Relaxed surfaces of Ta2NbIr (Fm-3m)

Miller indices refer to the conventional cell with roughly a = 6.5 Å. A slab's termination, or an adsorbate's site, needn't be the most stable one. Unless it was free, the lattice is the bulk crystal's, which may come from another functional.

A (110) slab (4 Ir, 4 Nb and 8 Ta atoms), relaxed in r2SCAN:
16
Lattice="4.551 0 0 0 6.4361 0 0 0 21.7265" pbc="T T F"
Nb 0 0 7.396
Ta 2.276 1.643 7.52
Ta 2.276 4.794 7.52
Ir 0 3.218 7.616
Ir 2.276 0 9.701
Ta 0 1.598 9.697
Ta 0 4.838 9.697
Nb 2.276 3.218 9.754
Nb 0 0 11.972
Ta 2.276 1.62 12.029
Ir 0 3.218 12.025
Ta 2.276 4.816 12.029
Ir 2.276 0 14.111
Ta 0 1.575 14.206
Ta 0 4.861 14.206
Nb 2.276 3.218 14.33

A (110) slab with H added as an adsorbate (1 H, 8 Ir, 8 Nb and 16 Ta atoms), relaxed in r2SCAN with the first 16 atoms held:
33
Lattice="4.551 6.4361 0 -4.551 6.4361 0 0 0 21.7265" pbc="T T F"
Nb 0 0 6.146
Nb 0 6.436 6.146
Ta -2.276 4.794 6.27
Ta 2.276 4.794 6.27
Ta -2.276 8.079 6.27
Ta 2.276 8.079 6.27
Ir 0 3.218 6.366
Ir 0 9.654 6.366
Ta 0 1.598 8.447
Ta 0 4.838 8.447
Ta 0 8.034 8.447
Ta 0 11.274 8.447
Nb -2.276 3.218 8.504
Nb 2.276 3.218 8.504
Ir -2.276 6.436 8.451
Ir 2.276 6.436 8.451
Nb -4.548 6.435 10.717
Nb 0.003 6.437 10.717
Ir 0.008 3.218 10.773
Ta -2.271 4.813 10.784
Ta 2.28 4.819 10.782
Ta -2.271 8.053 10.782
Ta 2.28 8.059 10.784
Ir -0.003 9.654 10.776
Ir -2.283 6.443 12.862
Ir 2.268 6.429 12.862
Ta 0.011 1.587 12.985
Ta 0.011 4.849 12.985
Ta 0.001 7.983 12.951
Ta 0.001 11.325 12.951
Nb -2.229 9.654 13.086
Nb 2.264 9.654 13.058
H -0.521 3.218 14.098

A (110) slab with H added as an adsorbate (1 H, 8 Ir, 8 Nb and 16 Ta atoms), relaxed in r2SCAN with the first 16 atoms held:
33
Lattice="4.551 6.4361 0 -4.551 6.4361 0 0 0 21.7265" pbc="T T F"
Nb 0 0 6.146
Nb 0 6.436 6.146
Ta -2.276 4.794 6.27
Ta 2.276 4.794 6.27
Ta -2.276 8.079 6.27
Ta 2.276 8.079 6.27
Ir 0 3.218 6.366
Ir 0 9.654 6.366
Ta 0 1.598 8.447
Ta 0 4.838 8.447
Ta 0 8.034 8.447
Ta 0 11.274 8.447
Nb -2.276 3.218 8.504
Nb 2.276 3.218 8.504
Ir -2.276 6.436 8.451
Ir 2.276 6.436 8.451
Nb 0 6.443 10.714
Nb 0 12.865 10.714
Ir 0 3.218 10.769
Ta -2.273 4.815 10.785
Ta 2.273 4.815 10.785
Ta -2.278 8.057 10.785
Ta 2.278 8.057 10.785
Ir 0 9.654 10.784
Ir -2.276 6.436 12.864
Ir 2.276 6.436 12.864
Ta 0 1.565 12.969
Ta 0 4.87 12.969
Ta 0 7.999 12.954
Ta 0 11.309 12.954
Nb -2.267 9.654 13.084
Nb 2.267 9.654 13.084
H 0 3.217 14.114

A (110) slab with H added as an adsorbate (1 H, 8 Ir, 8 Nb and 16 Ta atoms), relaxed in r2SCAN with the first 16 atoms held:
33
Lattice="4.551 6.4361 0 -4.551 6.4361 0 0 0 21.7265" pbc="T T F"
Nb 0 0 6.146
Nb 0 6.436 6.146
Ta -2.276 4.794 6.27
Ta 2.276 4.794 6.27
Ta -2.276 8.079 6.27
Ta 2.276 8.079 6.27
Ir 0 3.218 6.366
Ir 0 9.654 6.366
Ta 0 1.598 8.447
Ta 0 4.838 8.447
Ta 0 8.034 8.447
Ta 0 11.274 8.447
Nb -2.276 3.218 8.504
Nb 2.276 3.218 8.504
Ir -2.276 6.436 8.451
Ir 2.276 6.436 8.451
Nb -4.532 6.436 10.731
Nb -0.019 6.436 10.731
Ir 0 3.218 10.779
Ta -2.276 4.806 10.769
Ta 2.276 4.823 10.778
Ta 2.276 8.05 10.778
Ta -2.276 8.067 10.769
Ir 0 9.654 10.779
Ir -2.276 6.436 12.941
Ir 2.276 6.436 12.86
Ta 0.006 1.589 12.954
Ta -0.006 4.847 12.954
Ta -0.006 8.025 12.954
Ta 0.006 11.283 12.954
Nb 2.276 3.228 13.07
Nb 2.276 9.644 13.07
H -2.276 6.436 14.572

A (110) slab with CH3 added as an adsorbate (1 C, 3 H, 8 Ir, 8 Nb and 16 Ta atoms), relaxed in r2SCAN with the first 16 atoms held:
36
Lattice="4.551 6.4361 0 -4.551 6.4361 0 0 0 21.7265" pbc="T T F"
Nb 0 0 6.146
Nb 0 6.436 6.146
Ta -2.276 4.794 6.27
Ta 2.276 4.794 6.27
Ta -2.276 8.079 6.27
Ta 2.276 8.079 6.27
Ir 0 3.218 6.366
Ir 0 9.654 6.366
Ta 0 1.598 8.447
Ta 0 4.838 8.447
Ta 0 8.034 8.447
Ta 0 11.274 8.447
Nb -2.276 3.218 8.504
Nb 2.276 3.218 8.504
Ir -2.276 6.436 8.451
Ir 2.276 6.436 8.451
Nb -4.549 6.436 10.715
Nb 0.002 6.437 10.715
Ir 0.003 3.218 10.776
Ta -2.271 4.821 10.779
Ta 2.278 4.817 10.784
Ta -2.273 8.055 10.784
Ta 2.28 8.051 10.779
Ir -0.001 9.654 10.777
Ir 2.266 6.421 12.864
Ir -2.284 6.451 12.864
Ta 0.004 1.604 12.999
Ta 0.006 4.832 12.999
Ta 0.005 7.974 12.952
Ta 0.005 11.335 12.952
Nb -2.215 9.654 13.082
Nb 2.247 9.654 13.054
C -0.574 3.214 14.754
H -1.599 3.218 15.198
H -0.078 4.081 15.239
H -0.079 2.354 15.254

A (110) slab with CH3 added as an adsorbate (1 C, 3 H, 8 Ir, 8 Nb and 16 Ta atoms), relaxed in r2SCAN with the first 16 atoms held:
36
Lattice="4.551 6.4361 0 -4.551 6.4361 0 0 0 21.7265" pbc="T T F"
Nb 0 0 6.146
Nb 0 6.436 6.146
Ta -2.276 4.794 6.27
Ta 2.276 4.794 6.27
Ta -2.276 8.079 6.27
Ta 2.276 8.079 6.27
Ir 0 3.218 6.366
Ir 0 9.654 6.366
Ta 0 1.598 8.447
Ta 0 4.838 8.447
Ta 0 8.034 8.447
Ta 0 11.274 8.447
Nb -2.276 3.218 8.504
Nb 2.276 3.218 8.504
Ir -2.276 6.436 8.451
Ir 2.276 6.436 8.451
Nb 0 6.442 10.718
Nb 0 12.863 10.708
Ir 0 3.215 10.767
Ta -2.278 4.817 10.783
Ta 2.278 4.817 10.783
Ta -2.279 8.058 10.783
Ta 2.279 8.058 10.783
Ir 0 9.656 10.791
Ir -2.277 6.446 12.865
Ir 2.277 6.446 12.865
Ta 0 1.583 12.975
Ta 0 4.889 12.959
Ta 0 8.012 12.96
Ta 0 11.321 12.957
Nb -2.278 3.232 13.082
Nb 2.278 3.232 13.082
C 0 3.111 14.768
H -0.866 3.637 15.224
H 0.866 3.637 15.224
H 0 2.128 15.277
